Relaxed point defects in Pt2Ge3 (Pnma)

Each is one defect in a periodic cell, named by the atoms that it adds and removes. Nearby atoms may have rearranged, and its site needn't be the most stable one. Unless it was free, the lattice is the bulk crystal's, which may come from another functional.

One interstitial Si atom (Ge48Pt32Si), relaxed in r2SCAN with the lattice free:
81
Lattice="-16.3023 -7.0161 -0.0304 -16.3139 -14.0322 -6.2663 -32.6046 -28.0643 -0.0609" pbc="T T T"
Ge -42.071 -35.945 -5.959
Ge -36.463 -25.442 -5.965
Ge -41.843 -32.458 -5.904
Ge -25.769 -21.954 -5.929
Ge -25.593 -18.426 -5.894
Ge -47.029 -35.956 -5.768
Ge -47.149 -39.474 -5.748
Ge -30.867 -25.442 -5.72
Ge -30.726 -21.944 -5.737
Ge -53.317 -39.474 -5.34
Ge -36.965 -28.978 -5.267
Ge -20.663 -14.889 -5.237
Pt -59.863 -44.831 -5.054
Pt -48.775 -37.634 -5.071
Pt -43.559 -34.089 -5.02
Pt -43.559 -30.827 -5.021
Pt -32.518 -27.279 -5.046
Pt -32.518 -23.605 -5.046
Pt -27.258 -20.085 -4.993
Pt -16.17 -13.25 -5.011
Pt -51.683 -41.156 -4.523
Pt -51.683 -37.792 -4.523
Pt -40.667 -34.29 -4.459
Pt -40.667 -30.626 -4.459
Pt -35.445 -27.161 -4.402
Pt -35.445 -23.723 -4.402
Pt -24.378 -20.323 -4.428
Pt -24.378 -16.529 -4.428
Ge -45.047 -35.952 -4.203
Ge -45.223 -32.458 -4.177
Ge -28.745 -21.948 -4.172
Ge -28.898 -18.426 -4.151
Ge -22.947 -18.426 -3.863
Ge -39.034 -32.458 -3.824
Ge -38.922 -28.988 -3.717
Ge -22.619 -14.879 -3.687
Ge -49.96 -39.474 -3.645
Ge -33.627 -25.442 -3.619
Ge -33.826 -28.96 -3.539
Si -36.927 -25.442 -3.544
Ge -17.523 -14.907 -3.509
Ge -47.746 -34.258 -2.797
Ge -31.444 -23.642 -2.766
Ge -31.43 -20.204 -2.771
Ge -42.594 -34.183 -2.653
Ge -42.594 -30.733 -2.653
Ge -15.128 -9.632 -2.74
Ge -26.292 -20.15 -2.617
Ge -26.292 -16.701 -2.617
Ge -36.408 -30.706 -2.259
Ge -20.106 -13.162 -2.228
Pt -40.874 -32.458 -1.972
Pt -40.926 -28.946 -1.975
Ge -36.309 -27.384 -2.006
Ge -20.006 -16.483 -1.975
Pt -29.87 -25.442 -1.856
Pt -29.788 -21.925 -1.876
Pt -24.546 -18.426 -1.927
Pt -24.624 -14.921 -1.945
Pt -13.552 -11.41 -1.831
Pt -13.486 -7.911 -1.846
Pt -5.457 -4.394 -1.416
Pt -49.024 -35.975 -1.312
Pt -37.984 -29.018 -1.334
Pt -32.701 -25.442 -1.3
Pt -32.721 -21.924 -1.282
Pt -21.62 -18.426 -1.318
Pt -21.681 -14.85 -1.304
Pt -16.385 -11.41 -1.269
Ge -44.558 -34.187 -1.079
Ge -28.256 -23.713 -1.049
Ge -28.247 -20.144 -1.044
Ge -11.945 -9.692 -1.013
Ge -34.351 -27.166 -0.569
Ge -34.351 -23.718 -0.569
Ge -18.108 -13.128 -0.606
Ge -18.108 -9.691 -0.606
Ge -39.647 -30.689 -0.494
Ge -39.584 -27.215 -0.5
Ge -23.282 -16.653 -0.469
Ge -23.345 -13.178 -0.464
